Relaxed point defects in Ba3InAs3 (Pnma)

Each is one defect in a periodic cell, named by the atoms that it adds and removes. Nearby atoms may have rearranged, and its site needn't be the most stable one. Unless it was free, the lattice is the bulk crystal's, which may come from another functional.

As in place of one In atom (As37Ba36In11, charge +2), loosely relaxed in r2SCAN+rVV10:
84
Lattice="0 -13.8527 0 -13.9839 0 0 0 0 -14.4294" pbc="T T T"
Ba -8.841 -12.702 -14.406
Ba -5.063 -10.353 -14.394
Ba -5.051 -1.19 -14.392
Ba -12.87 -12.698 -12.884
Ba -12.87 -8.083 -12.865
Ba -12.873 -3.456 -12.864
As -1.25 -10.395 -12.777
As -1.232 -5.77 -12.771
As -1.263 -1.147 -12.785
As -10.244 -10.397 -12.62
As -10.252 -5.777 -12.628
As -10.246 -1.152 -12.622
As -6.412 -8.083 -12.286
As -6.413 -3.468 -12.288
As -6.382 -12.701 -12.243
Ba -3.119 -12.695 -11.471
In -7.751 -10.39 -11.502
Ba -3.119 -8.078 -11.522
In -7.758 -5.771 -11.51
Ba -3.121 -3.47 -11.513
In -7.755 -1.157 -11.505
Ba -10.118 -12.696 -10.115
In -0.776 -10.386 -10.138
Ba -10.106 -8.085 -10.117
In -0.767 -5.771 -10.141
Ba -10.113 -3.453 -10.118
In -0.779 -1.153 -10.141
As -13.398 -12.697 -9.389
As -13.396 -8.081 -9.377
As -13.399 -3.452 -9.38
As -3.283 -10.395 -9.017
As -3.27 -5.774 -9.049
As -3.283 -1.148 -9.019
As -8.217 -10.394 -8.87
As -8.233 -5.769 -8.885
As -8.219 -1.148 -8.873
Ba -5.887 -12.699 -8.765
Ba -5.872 -8.066 -8.795
Ba -5.875 -3.469 -8.795
Ba -1.833 -12.699 -7.227
Ba -12.08 -10.391 -7.203
Ba -1.882 -8.07 -7.223
Ba -12.067 -5.773 -7.209
Ba -1.884 -3.471 -7.224
Ba -12.078 -1.151 -7.201
Ba -8.179 -10.344 -5.673
Ba -8.136 -5.778 -5.672
Ba -8.181 -1.214 -5.672
As -5.784 -8.079 -5.58
As -5.779 -3.478 -5.583
As -5.858 -12.704 -5.389
As -10.709 -12.695 -5.347
As -10.712 -8.083 -5.34
As -10.708 -3.454 -5.336
As -0.587 -10.387 -5.051
As -0.563 -5.767 -5.052
As -0.583 -1.153 -5.048
Ba -3.865 -10.339 -4.374
Ba -3.843 -5.78 -4.36
Ba -3.864 -1.215 -4.375
In -13.218 -12.693 -4.281
In -13.217 -8.086 -4.277
In -13.212 -3.454 -4.276
As -6.155 -12.71 -2.969
In -6.201 -8.059 -2.955
In -6.199 -3.494 -2.958
Ba -10.87 -10.405 -2.857
Ba -10.874 -5.773 -2.878
Ba -10.865 -1.128 -2.846
As -7.479 -10.459 -2.217
As -7.566 -5.771 -2.154
As -7.471 -1.083 -2.223
As -3.901 -12.701 -1.964
As -3.712 -8.094 -1.863
As -3.712 -3.46 -1.867
As -12.808 -12.693 -1.655
Ba -1.098 -10.347 -1.565
As -12.763 -8.087 -1.647
Ba -1.11 -5.767 -1.558
As -12.754 -3.453 -1.647
Ba -1.091 -1.198 -1.574
Ba -8.895 -8.079 -0.005
Ba -5.057 -5.773 0
Ba -8.901 -3.471 -0.006

Ba in place of one As atom (As35Ba37In12, charge +1), loosely relaxed in r2SCAN+rVV10:
84
Lattice="0 -13.8527 0 -13.9839 0 0 0 0 -14.4294" pbc="T T T"
Ba -5.197 -10.398 -14.411
Ba -8.999 -8.13 -14.362
Ba -8.987 -3.434 -14.364
Ba -5.197 -1.146 -14.415
Ba -8.745 -12.701 -14.26
Ba -5.102 -5.773 -14.335
Ba -12.484 -12.838 -13.849
Ba -12.861 -8.061 -12.776
As -1.245 -5.775 -12.813
Ba -12.854 -3.494 -12.771
As -0.848 -0.947 -12.56
As -0.879 -10.577 -12.542
As -10.278 -5.777 -12.533
As -10.337 -10.508 -12.381
As -10.302 -1.075 -12.378
As -6.453 -8.096 -12.259
As -6.427 -3.466 -12.262
As -6.385 -12.706 -12.142
Ba -3.064 -8.17 -11.634
Ba -3.023 -3.351 -11.632
Ba -3.065 -12.698 -11.541
In -7.787 -5.776 -11.463
In -7.755 -10.382 -11.417
In -7.729 -1.191 -11.423
Ba -12.903 -12.549 -10.786
In -0.802 -5.774 -10.17
Ba -10.137 -8.063 -10.017
Ba -10.136 -3.484 -10.018
In -0.731 -1.211 -9.777
In -0.859 -10.273 -9.717
Ba -9.756 -12.735 -9.598
As -13.456 -3.606 -9.352
As -13.467 -7.939 -9.339
As -3.333 -5.773 -9.23
As -3.464 -10.318 -9.075
As -3.382 -1.202 -9.089
As -8.105 -10.29 -8.794
Ba -5.851 -7.984 -8.757
As -8.256 -5.766 -8.829
Ba -5.818 -3.557 -8.767
As -8.073 -1.278 -8.792
Ba -5.767 -12.703 -8.695
Ba -1.907 -12.693 -7.334
Ba -12.154 -1.396 -7.251
Ba -12.164 -10.146 -7.243
Ba -2.052 -7.992 -7.213
Ba -12.142 -5.773 -7.173
Ba -2.018 -3.532 -7.248
As -10.765 -12.698 -5.844
Ba -8.087 -10.346 -5.638
Ba -8.115 -5.778 -5.618
Ba -8.082 -1.209 -5.639
As -5.805 -12.701 -5.493
As -5.746 -8.064 -5.492
As -5.75 -3.492 -5.497
As -10.729 -8.043 -5.344
As -10.72 -3.509 -5.341
As -0.652 -10.322 -5.153
As -0.645 -1.224 -5.155
As -0.628 -5.768 -4.994
In -13.265 -12.699 -4.766
Ba -3.871 -10.406 -4.295
In -13.252 -8.07 -4.253
In -13.244 -3.479 -4.255
Ba -3.882 -1.148 -4.314
Ba -3.88 -5.772 -4.18
Ba -10.904 -10.433 -3.069
Ba -10.9 -1.113 -3.083
In -6.259 -12.702 -2.881
In -6.25 -8.082 -2.869
In -6.254 -3.468 -2.871
Ba -10.868 -5.778 -2.831
As -12.981 -12.69 -2.229
As -7.651 -10.402 -2.126
As -7.596 -5.777 -2.075
As -7.653 -1.147 -2.127
As -3.76 -12.702 -1.77
As -3.743 -8.108 -1.744
As -3.747 -3.441 -1.747
As -12.731 -8.157 -1.621
As -12.72 -3.378 -1.618
Ba -1.202 -10.349 -1.456
Ba -1.084 -5.776 -1.524
Ba -1.214 -1.216 -1.509

Ba in place of one As atom (As35Ba37In12, charge +3), loosely relaxed in r2SCAN+rVV10:
84
Lattice="0 -13.8527 0 -13.9839 0 0 0 0 -14.4294" pbc="T T T"
Ba -8.821 -12.701 -14.423
Ba -5.321 -10.241 -14.383
Ba -5.314 -1.308 -14.388
Ba -12.775 -12.699 -12.855
As -1.352 -10.473 -12.859
As -1.362 -1.074 -12.863
Ba -12.87 -8.072 -12.843
As -1.254 -5.773 -12.843
Ba -12.873 -3.464 -12.847
As -10.283 -10.41 -12.606
As -10.282 -1.133 -12.605
As -10.348 -5.77 -12.547
As -6.373 -12.701 -12.291
As -6.481 -8.059 -12.287
As -6.48 -3.485 -12.285
Ba -3.163 -8.08 -11.578
Ba -3.164 -3.466 -11.574
In -7.795 -10.391 -11.487
In -7.84 -5.771 -11.514
In -7.791 -1.149 -11.487
Ba -3.26 -12.7 -11.205
In -0.82 -5.772 -10.204
Ba -10.149 -12.695 -10.091
In -0.829 -10.392 -10.144
Ba -10.136 -8.094 -10.081
Ba -10.137 -3.441 -10.081
In -0.83 -1.154 -10.148
As -13.477 -12.699 -9.428
As -13.453 -8.099 -9.447
As -13.454 -3.444 -9.446
As -3.305 -5.774 -9.124
As -3.303 -10.353 -9.011
As -3.301 -1.192 -9.007
As -8.239 -10.396 -8.869
As -8.252 -5.767 -8.893
As -8.238 -1.136 -8.868
Ba -5.902 -8.066 -8.801
Ba -5.905 -3.468 -8.8
Ba -5.932 -12.691 -8.661
Ba -12.1 -10.402 -7.255
Ba -12.068 -5.771 -7.304
Ba -12.104 -1.138 -7.254
Ba -1.94 -12.696 -7.182
Ba -1.923 -8.032 -7.25
Ba -1.924 -3.515 -7.25
Ba -8.075 -5.786 -5.738
Ba -8.108 -10.425 -5.636
As -5.76 -8.08 -5.581
As -5.763 -3.486 -5.582
Ba -8.108 -1.138 -5.639
As -5.722 -12.706 -5.455
As -10.672 -8.106 -5.48
As -10.675 -3.438 -5.487
As -10.803 -12.695 -5.351
As -0.592 -10.315 -5.074
As -0.561 -5.77 -5.08
As -0.599 -1.223 -5.075
Ba -3.922 -10.329 -4.396
In -13.102 -8.01 -4.377
In -13.105 -3.53 -4.381
Ba -3.928 -1.233 -4.405
In -13.334 -12.696 -4.334
Ba -3.885 -5.782 -4.295
Ba -10.649 -5.763 -3.08
In -6.273 -8.092 -2.952
In -6.272 -3.464 -2.954
Ba -10.905 -10.456 -2.9
Ba -10.91 -1.084 -2.906
In -5.971 -12.704 -2.72
As -7.619 -10.365 -2.203
As -7.513 -5.775 -2.156
As -7.619 -1.183 -2.207
Ba -0.903 -9.822 -1.76
As -3.744 -8.154 -1.828
As -3.741 -3.402 -1.835
Ba -0.909 -1.71 -1.767
As -13.194 -12.696 -1.677
As -12.523 -7.928 -1.702
As -12.533 -3.608 -1.701
Ba -1.042 -5.774 -1.599
Ba -2.298 -12.695 -0.428
Ba -9.017 -8.046 -0.032
Ba -5.085 -5.772 -0.004
Ba -9.013 -3.499 -0.028

Ba in place of one As atom (As35Ba37In12, charge +5), relaxed in r2SCAN+rVV10:
84
Lattice="0 -13.8527 0 -13.9839 0 0 0 0 -14.4294" pbc="T T T"
Ba -8.847 -12.702 -14.367
Ba -5.025 -5.768 -14.423
Ba -5.246 -10.164 -14.262
Ba -5.253 -1.378 -14.268
Ba -12.786 -12.698 -12.825
As -1.369 -10.459 -12.845
Ba -12.874 -8.08 -12.827
As -1.257 -5.774 -12.831
Ba -12.875 -3.468 -12.829
As -1.366 -1.089 -12.844
As -10.275 -10.403 -12.594
As -10.277 -1.139 -12.589
As -10.336 -5.772 -12.537
As -6.34 -12.697 -12.325
As -6.467 -8.04 -12.283
As -6.466 -3.503 -12.283
In -7.782 -10.381 -11.512
Ba -3.142 -8.066 -11.523
In -7.838 -5.77 -11.505
Ba -3.14 -3.476 -11.519
In -7.783 -1.162 -11.512
Ba -3.222 -12.7 -11.202
In -0.799 -5.773 -10.187
Ba -10.137 -12.694 -10.067
In -0.823 -10.39 -10.123
Ba -10.135 -8.095 -10.068
Ba -10.135 -3.443 -10.063
In -0.82 -1.154 -10.123
As -13.466 -12.697 -9.417
As -13.448 -8.106 -9.438
As -13.446 -3.44 -9.438
As -3.283 -5.773 -9.088
As -3.29 -10.362 -8.964
As -3.287 -1.183 -8.96
As -8.202 -10.398 -8.901
As -8.235 -5.77 -8.888
As -8.2 -1.135 -8.903
Ba -5.872 -8.056 -8.817
Ba -5.873 -3.483 -8.814
Ba -5.92 -12.695 -8.737
Ba -12.058 -5.777 -7.312
Ba -1.873 -12.695 -7.162
Ba -12.114 -10.404 -7.234
Ba -1.889 -8.027 -7.222
Ba -1.882 -3.519 -7.225
Ba -12.113 -1.133 -7.239
Ba -8.178 -10.317 -5.753
Ba -8.177 -1.244 -5.759
Ba -8.078 -5.783 -5.742
As -5.749 -8.064 -5.597
As -5.756 -3.5 -5.597
As -5.748 -12.704 -5.48
As -10.661 -8.102 -5.472
As -10.667 -3.445 -5.48
As -10.747 -12.695 -5.333
As -0.52 -5.773 -5.056
As -0.579 -10.323 -5.037
As -0.575 -1.215 -5.04
Ba -3.926 -1.267 -4.454
Ba -3.931 -10.295 -4.428
In -13.082 -8.016 -4.351
In -13.087 -3.531 -4.355
In -13.305 -12.692 -4.309
Ba -3.831 -5.778 -4.325
In -6.794 -12.705 -3.157
Ba -10.631 -5.767 -3.08
In -6.234 -8.052 -2.982
In -6.234 -3.492 -2.984
Ba -10.882 -10.461 -2.881
Ba -10.891 -1.085 -2.893
As -7.566 -10.38 -2.132
As -7.488 -5.773 -2.137
As -7.579 -1.171 -2.131
As -3.735 -8.182 -1.854
As -3.733 -3.356 -1.859
Ba -0.866 -9.823 -1.733
As -12.486 -7.93 -1.681
As -12.493 -3.612 -1.681
Ba -0.867 -1.713 -1.746
As -13.15 -12.696 -1.65
Ba -0.994 -5.774 -1.587
Ba -2.206 -12.704 -0.339
Ba -9.025 -8.03 -0.013
Ba -9.031 -3.515 -0.01

Ba in place of one As atom (As35Ba37In12, charge +2, atomic moments summing to 0.5 μB), loosely relaxed in r2SCAN+rVV10:
84
Lattice="0 -13.8527 0 -13.9839 0 0 0 0 -14.4294" pbc="T T T"
Ba -5.219 -10.396 -14.418
Ba -8.998 -8.133 -14.361
Ba -5.139 -5.774 -14.353
Ba -8.994 -3.428 -14.364
Ba -5.214 -1.145 -14.416
Ba -8.747 -12.701 -14.259
Ba -12.48 -12.809 -13.842
Ba -12.84 -8.059 -12.793
As -1.232 -5.778 -12.812
Ba -12.843 -3.498 -12.785
As -0.85 -0.951 -12.555
As -0.856 -10.592 -12.537
As -10.281 -5.776 -12.53
As -10.347 -10.511 -12.372
As -10.32 -1.064 -12.359
As -6.463 -8.098 -12.256
As -6.446 -3.462 -12.258
As -6.391 -12.704 -12.138
Ba -3.091 -8.151 -11.685
Ba -3.062 -3.382 -11.676
Ba -3.071 -12.702 -11.562
In -7.788 -5.776 -11.464
In -7.76 -10.383 -11.418
In -7.739 -1.184 -11.418
Ba -12.891 -12.59 -10.761
In -0.815 -5.774 -10.179
Ba -10.117 -8.064 -10.019
Ba -10.12 -3.489 -10.015
In -0.878 -10.202 -9.8
In -0.803 -1.299 -9.837
Ba -9.744 -12.722 -9.586
As -13.451 -7.945 -9.334
As -13.446 -3.602 -9.343
As -3.331 -5.775 -9.244
As -3.424 -10.329 -9.091
As -3.377 -1.201 -9.101
As -8.087 -10.286 -8.791
Ba -5.848 -7.986 -8.757
As -8.242 -5.769 -8.826
Ba -5.828 -3.559 -8.762
As -8.069 -1.275 -8.787
Ba -5.776 -12.702 -8.702
Ba -1.985 -12.698 -7.258
Ba -12.14 -10.14 -7.228
Ba -2.048 -7.988 -7.201
Ba -12.128 -5.77 -7.161
Ba -2.024 -3.541 -7.23
Ba -12.139 -1.4 -7.239
As -10.764 -12.697 -5.849
Ba -8.066 -10.351 -5.635
Ba -8.105 -5.775 -5.613
Ba -8.064 -1.203 -5.634
As -5.765 -12.7 -5.499
As -5.734 -8.062 -5.492
As -5.736 -3.491 -5.495
As -10.727 -8.042 -5.342
As -10.723 -3.503 -5.345
As -0.65 -10.327 -5.168
As -0.647 -1.218 -5.168
As -0.626 -5.767 -4.998
In -13.261 -12.699 -4.761
Ba -3.869 -10.392 -4.263
In -13.253 -8.071 -4.254
In -13.245 -3.474 -4.256
Ba -3.879 -1.158 -4.278
Ba -3.881 -5.772 -4.16
Ba -10.899 -10.433 -3.064
Ba -10.897 -1.111 -3.081
In -6.246 -12.7 -2.882
In -6.249 -8.079 -2.866
In -6.254 -3.47 -2.867
Ba -10.874 -5.774 -2.826
As -12.977 -12.689 -2.222
As -7.649 -10.405 -2.136
As -7.607 -5.777 -2.085
As -7.649 -1.143 -2.135
As -3.753 -12.7 -1.752
As -3.743 -8.106 -1.724
As -3.748 -3.441 -1.726
As -12.733 -8.16 -1.624
As -12.723 -3.374 -1.62
Ba -1.202 -10.348 -1.466
Ba -1.088 -5.775 -1.528
Ba -1.209 -1.212 -1.51

Ba in place of one As atom (As35Ba37In12, charge +4, atomic moments summing to 0.4 μB), relaxed in r2SCAN+rVV10:
84
Lattice="0 -13.8527 0 -13.9839 0 0 0 0 -14.4294" pbc="T T T"
Ba -8.837 -12.702 -14.388
Ba -5.051 -5.771 -14.421
Ba -5.289 -10.209 -14.333
Ba -5.288 -1.336 -14.338
As -1.356 -1.09 -12.851
Ba -12.791 -12.698 -12.836
As -1.352 -10.458 -12.85
Ba -12.869 -8.076 -12.829
As -1.253 -5.774 -12.834
Ba -12.871 -3.466 -12.833
As -10.274 -10.409 -12.594
As -10.275 -1.133 -12.591
As -10.335 -5.771 -12.542
As -6.355 -12.699 -12.303
As -6.469 -8.054 -12.287
As -6.468 -3.49 -12.286
Ba -3.153 -8.077 -11.556
Ba -3.152 -3.467 -11.552
In -7.781 -10.386 -11.496
In -7.831 -5.77 -11.511
In -7.781 -1.156 -11.496
Ba -3.231 -12.7 -11.22
In -0.808 -5.773 -10.193
Ba -10.137 -12.695 -10.069
In -0.822 -10.391 -10.135
Ba -10.13 -8.095 -10.072
Ba -10.13 -3.443 -10.067
In -0.821 -1.153 -10.136
As -13.468 -12.698 -9.417
As -13.448 -8.102 -9.439
As -13.448 -3.441 -9.439
As -3.293 -5.774 -9.108
As -3.29 -10.36 -8.986
As -3.289 -1.186 -8.983
As -8.215 -10.398 -8.879
As -8.234 -5.769 -8.892
As -8.212 -1.135 -8.88
Ba -5.881 -8.064 -8.808
Ba -5.884 -3.473 -8.806
Ba -5.92 -12.693 -8.703
Ba -12.06 -5.775 -7.309
Ba -1.905 -12.696 -7.165
Ba -12.109 -10.401 -7.241
Ba -1.904 -8.027 -7.233
Ba -1.904 -3.519 -7.233
Ba -12.111 -1.136 -7.245
Ba -8.145 -10.38 -5.684
Ba -8.072 -5.784 -5.74
Ba -8.144 -1.182 -5.689
As -5.752 -8.078 -5.587
As -5.756 -3.486 -5.587
As -5.726 -12.705 -5.473
As -10.66 -8.104 -5.474
As -10.667 -3.44 -5.481
As -10.785 -12.696 -5.345
As -0.533 -5.773 -5.064
As -0.586 -1.221 -5.051
As -0.585 -10.315 -5.049
Ba -3.915 -10.312 -4.404
In -13.086 -8.012 -4.358
In -13.092 -3.531 -4.363
Ba -3.917 -1.249 -4.417
In -13.324 -12.693 -4.322
Ba -3.853 -5.78 -4.314
Ba -10.635 -5.765 -3.079
In -6.247 -8.071 -2.966
In -6.247 -3.48 -2.968
In -6.332 -12.704 -2.916
Ba -10.899 -10.462 -2.892
Ba -10.904 -1.081 -2.9
As -7.603 -10.372 -2.179
As -7.607 -1.179 -2.178
As -7.497 -5.774 -2.144
As -3.737 -8.165 -1.838
As -3.734 -3.384 -1.843
As -13.17 -12.697 -1.662
Ba -0.881 -9.82 -1.736
As -12.5 -7.928 -1.686
As -12.508 -3.609 -1.686
Ba -0.885 -1.715 -1.747
Ba -1.015 -5.772 -1.589
Ba -2.235 -12.7 -0.366
Ba -9.016 -8.041 -0.019
Ba -9.018 -3.505 -0.016

Ba in place of one In atom (As36Ba37In11, charge -1), loosely relaxed in r2SCAN+rVV10:
84
Lattice="0 -13.8527 0 -13.9839 0 0 0 0 -14.4294" pbc="T T T"
Ba -9.056 -12.701 -14.406
Ba -8.987 -7.984 -14.322
Ba -8.984 -3.562 -14.323
Ba -12.856 -8.074 -12.865
Ba -12.853 -3.466 -12.864
Ba -12.87 -12.696 -12.841
As -1.19 -10.374 -12.781
As -1.2 -5.771 -12.775
As -1.189 -1.17 -12.781
As -10.31 -10.383 -12.519
As -10.307 -1.162 -12.519
As -6.461 -12.699 -12.408
As -10.341 -5.772 -12.391
As -6.421 -8.06 -12.255
As -6.419 -3.484 -12.256
Ba -3.109 -12.697 -11.682
Ba -3.112 -8.069 -11.581
Ba -3.112 -3.471 -11.58
In -7.781 -10.384 -11.536
In -7.78 -1.16 -11.535
In -7.775 -5.772 -11.442
In -0.768 -10.393 -10.155
In -0.768 -1.152 -10.155
Ba -10.113 -12.697 -10.055
In -0.762 -5.771 -10.145
Ba -10.118 -8.091 -9.998
Ba -10.117 -3.449 -9.998
As -13.419 -12.698 -9.353
As -13.413 -8.087 -9.363
As -13.412 -3.456 -9.361
As -3.267 -10.376 -9.138
As -3.262 -5.773 -9.073
As -3.265 -1.17 -9.138
Ba -5.825 -12.695 -8.963
As -8.164 -10.399 -8.906
As -8.164 -1.14 -8.905
Ba -5.839 -8.076 -8.771
As -8.183 -5.769 -8.819
Ba -5.836 -3.463 -8.771
Ba -2.049 -12.699 -7.229
Ba -12.11 -10.41 -7.208
Ba -1.928 -8.095 -7.23
Ba -12.103 -5.772 -7.235
Ba -1.928 -3.448 -7.23
Ba -12.111 -1.132 -7.207
As -5.517 -12.701 -5.845
Ba -8.048 -10.371 -5.756
Ba -8.048 -1.186 -5.755
Ba -8.067 -5.777 -5.631
As -10.708 -8.075 -5.45
As -5.72 -8.085 -5.543
As -10.709 -3.466 -5.452
As -5.718 -3.469 -5.543
As -10.63 -12.697 -5.393
As -0.561 -10.404 -5.053
As -0.583 -5.773 -5.082
As -0.563 -1.14 -5.052
In -13.152 -12.698 -4.27
Ba -3.832 -10.42 -4.277
In -13.204 -8.07 -4.305
Ba -3.847 -5.776 -4.307
In -13.206 -3.473 -4.306
Ba -3.835 -1.128 -4.275
Ba -10.824 -5.771 -2.951
Ba -6.5 -12.699 -2.946
Ba -10.84 -10.325 -2.935
In -6.237 -8.028 -2.901
In -6.237 -3.521 -2.901
Ba -10.842 -1.22 -2.94
As -7.572 -5.773 -2.148
As -7.749 -10.03 -2.033
As -7.75 -1.515 -2.042
As -3.695 -8.069 -1.833
As -3.695 -3.477 -1.832
As -3.562 -12.7 -1.721
As -12.735 -8.045 -1.672
As -12.736 -3.497 -1.672
As -12.647 -12.697 -1.644
Ba -1.12 -5.773 -1.557
Ba -1.08 -10.416 -1.546
Ba -1.079 -1.129 -1.546
Ba -5.1 -10.338 -0.004
Ba -5.099 -5.771 -0.02
Ba -5.098 -1.202 -0.006

In in place of one As atom (As35Ba36In13, charge -2), relaxed in r2SCAN+rVV10:
84
Lattice="0 -13.8527 0 -13.9839 0 0 0 0 -14.4294" pbc="T T T"
Ba -8.862 -12.704 -14.427
Ba -5.036 -10.388 -14.425
Ba -12.881 -12.699 -12.871
As -1.285 -10.361 -12.797
Ba -12.902 -8.102 -12.848
As -1.231 -5.77 -12.768
Ba -12.901 -3.435 -12.846
As -1.291 -1.182 -12.8
As -10.227 -10.376 -12.64
As -10.282 -5.774 -12.598
As -10.224 -1.172 -12.641
As -6.391 -12.703 -12.276
As -6.4 -8.055 -12.291
As -6.401 -3.496 -12.29
Ba -3.071 -12.696 -11.5
In -7.728 -10.355 -11.52
Ba -3.111 -8.084 -11.513
In -7.792 -5.775 -11.501
Ba -3.114 -3.455 -11.51
In -7.728 -1.193 -11.519
Ba -9.968 -12.698 -10.175
In -0.745 -10.43 -10.106
Ba -10.158 -8.11 -10.121
In -0.754 -5.77 -10.122
Ba -10.159 -3.432 -10.114
In -0.749 -1.113 -10.103
As -13.425 -8.045 -9.384
As -13.424 -3.499 -9.386
In -13.243 -12.699 -9.281
As -3.359 -10.351 -9.06
As -3.36 -1.194 -9.057
As -3.281 -5.775 -9.038
As -8.183 -10.346 -8.881
As -8.285 -5.771 -8.876
As -8.183 -1.195 -8.879
Ba -5.852 -12.696 -8.782
Ba -5.873 -8.045 -8.768
Ba -5.87 -3.495 -8.772
Ba -1.896 -8.097 -7.252
Ba -1.895 -3.444 -7.251
Ba -1.957 -12.695 -7.232
Ba -12.068 -10.372 -7.196
Ba -12.078 -5.775 -7.202
Ba -12.064 -1.173 -7.198
Ba -8.127 -10.394 -5.661
Ba -8.124 -1.158 -5.658
As -5.791 -12.703 -5.562
As -5.79 -8.079 -5.558
Ba -8.136 -5.777 -5.649
As -5.788 -3.476 -5.558
As -10.663 -12.7 -5.306
As -10.699 -8.067 -5.312
As -10.698 -3.481 -5.312
As -0.587 -1.18 -5.057
As -0.584 -10.365 -5.044
As -0.584 -5.772 -5.042
Ba -3.876 -10.384 -4.364
Ba -3.866 -5.777 -4.363
Ba -3.876 -1.163 -4.36
In -13.207 -12.703 -4.338
In -13.228 -8.078 -4.263
In -13.227 -3.465 -4.263
In -6.232 -12.699 -2.94
Ba -10.868 -10.398 -2.856
In -6.226 -8.078 -2.931
In -6.223 -3.47 -2.929
Ba -10.865 -1.15 -2.857
Ba -10.866 -5.773 -2.845
As -7.557 -10.379 -2.154
As -7.555 -1.166 -2.159
As -7.561 -5.773 -2.149
As -3.723 -12.696 -1.88
As -3.718 -8.077 -1.868
As -3.715 -3.472 -1.868
As -12.794 -12.7 -1.673
Ba -1.129 -10.393 -1.561
As -12.768 -8.082 -1.631
As -12.768 -3.462 -1.631
Ba -1.13 -1.158 -1.566
Ba -1.119 -5.776 -1.541
Ba -8.895 -8.076 -0.007
Ba -5.053 -5.769 -0.003
Ba -8.893 -3.481 -0.003
Ba -5.034 -1.152 0

In in place of one Ba atom (As36Ba35In13, charge -1), relaxed in r2SCAN+rVV10:
84
Lattice="0 -13.8527 0 -13.9839 0 0 0 0 -14.4294" pbc="T T T"
In -9.01 -12.69 -14.264
Ba -12.794 -12.696 -12.963
Ba -12.839 -8.094 -12.88
Ba -12.84 -3.451 -12.873
As -1.181 -10.407 -12.77
As -1.183 -5.776 -12.783
As -1.181 -1.14 -12.772
As -10.233 -1.122 -12.658
As -10.237 -10.422 -12.646
As -10.246 -5.773 -12.626
As -6.533 -12.698 -12.365
As -6.408 -8.082 -12.282
As -6.409 -3.47 -12.281
Ba -3.146 -12.699 -11.623
Ba -3.102 -8.089 -11.594
Ba -3.098 -3.454 -11.591
In -7.769 -10.38 -11.506
In -7.76 -5.777 -11.517
In -7.768 -1.166 -11.513
Ba -10.11 -12.698 -10.177
In -0.745 -1.138 -10.151
In -0.744 -10.408 -10.149
Ba -10.105 -8.088 -10.131
In -0.745 -5.773 -10.149
Ba -10.11 -3.458 -10.128
As -13.359 -12.701 -9.363
As -13.376 -8.085 -9.36
As -13.376 -3.459 -9.361
As -3.269 -10.398 -9.105
As -3.26 -5.775 -9.097
As -3.27 -1.15 -9.105
As -8.227 -10.391 -8.871
As -8.227 -5.771 -8.886
As -8.226 -1.155 -8.876
Ba -5.881 -12.697 -8.778
Ba -5.866 -8.081 -8.79
Ba -5.861 -3.46 -8.792
Ba -1.904 -12.699 -7.254
Ba -12.049 -10.401 -7.159
Ba -1.906 -8.08 -7.236
Ba -12.052 -5.77 -7.153
Ba -1.906 -3.464 -7.239
Ba -12.051 -1.145 -7.154
Ba -8.091 -5.782 -5.658
As -5.788 -12.702 -5.567
Ba -8.123 -10.374 -5.628
As -5.726 -8.071 -5.591
As -5.729 -3.49 -5.594
Ba -8.123 -1.183 -5.626
As -10.724 -12.699 -5.277
As -10.686 -8.102 -5.312
As -10.681 -3.44 -5.31
As -0.615 -10.379 -5.09
As -0.618 -1.169 -5.089
As -0.552 -5.771 -5.039
In -13.271 -12.701 -4.294
Ba -3.893 -10.405 -4.319
In -13.183 -8.127 -4.264
Ba -3.838 -5.779 -4.321
In -13.177 -3.415 -4.263
Ba -3.899 -1.147 -4.319
In -6.208 -8.079 -2.954
In -6.207 -3.474 -2.957
In -6.269 -12.701 -2.917
Ba -10.857 -5.773 -2.862
Ba -10.812 -10.564 -2.623
Ba -10.806 -0.982 -2.609
As -7.54 -10.353 -2.2
As -7.551 -5.776 -2.186
As -7.533 -1.198 -2.207
As -3.75 -12.699 -1.825
As -3.71 -8.075 -1.834
As -3.71 -3.474 -1.836
As -13.006 -12.7 -1.678
Ba -1.191 -10.345 -1.554
As -12.741 -8.109 -1.64
Ba -1.09 -5.77 -1.569
As -12.737 -3.433 -1.639
Ba -1.194 -1.197 -1.556
Ba -5.187 -10.406 -0.049
Ba -8.867 -8.106 -0.042
Ba -5.081 -5.772 -0.029
Ba -8.865 -3.448 -0.044
Ba -5.19 -1.135 -0.046
